Relaxed crystal structures

Pd3Au5 (Cmmm), relaxed in r2SCAN:
{"group": "Cmmm", "cell": {"a": 7.935, "b": 8.164, "c": 4.072}, "sites": [["Pd", "2a", 0, 0, 0], ["Pd", "4j", 0, 0.2522, 0.5], ["Au", "2b", 0.5, 0, 0], ["Au", "4e", 0.25, 0.25, 0], ["Au", "4h", 0.2435, 0, 0.5]]}

DyPd7Au4 (P-1), relaxed in r2SCAN:
{"group": "P-1", "cell": {"a": 4.945, "b": 5.702, "c": 7.605, "alpha": 101.85, "beta": 109.23, "gamma": 90.33}, "sites": [["Dy", "1a", 0, 0, 0], ["Pd", "1c", 0, 0.5, 0], ["Pd", "2i", 0.0004, 0.6697, 0.669], ["Pd", "2i", 0.4971, 0.9194, 0.6682], ["Pd", "2i", 0.5002, 0.2534, 0.0002], ["Au", "2i", 0.0032, 0.1725, 0.6641], ["Au", "2i", 0.4953, 0.5774, 0.3299]]}

Er2Pd5Au5 (C2/m), relaxed in r2SCAN:
{"group": "C2/m", "cell": {"a": 12.438, "b": 4.029, "c": 9.246, "beta": 116.39}, "sites": [["Er", "4i", 0.4169, 0, 0.7456], ["Pd", "2a", 0, 0, 0], ["Pd", "4i", 0.0802, 0, 0.7484], ["Pd", "4i", 0.164, 0, 0.502], ["Au", "2d", 0, 0.5, 0.5], ["Au", "4i", 0.2519, 0, 0.2553], ["Au", "4i", 0.3332, 0, 0.0024]]}

Pd6Au5Bi (Immm), relaxed in r2SCAN:
{"group": "Immm", "cell": {"a": 4.261, "b": 7.467, "c": 12.658}, "sites": [["Pd", "4g", 0, 0.2532, 0], ["Pd", "8l", 0, 0.2464, 0.3353], ["Au", "2b", 0, 0.5, 0.5], ["Au", "4i", 0, 0, 0.1645], ["Au", "4j", 0.5, 0, 0.3219], ["Bi", "2c", 0.5, 0.5, 0]]}

DyPd7Au4 (P4/mmm), relaxed in r2SCAN:
{"group": "P4/mmm", "cell": {"a": 4.022, "c": 12.228}, "sites": [["Dy", "1a", 0, 0, 0], ["Pd", "1c", 0.5, 0.5, 0], ["Pd", "4i", 0, 0.5, 0.1693], ["Pd", "2h", 0.5, 0.5, 0.3309], ["Au", "2g", 0, 0, 0.3305], ["Au", "2e", 0, 0.5, 0.5]]}

Pd3Au5 (P-4m2), relaxed in r2SCAN:
{"group": "P-4m2", "cell": {"a": 4.038, "c": 8.087}, "sites": [["Pd", "1a", 0, 0, 0], ["Pd", "2g", 0, 0.5, 0.2482], ["Au", "1b", 0.5, 0.5, 0], ["Au", "1c", 0.5, 0.5, 0.5], ["Au", "1d", 0, 0, 0.5], ["Au", "2g", 0, 0.5, 0.7543]]}
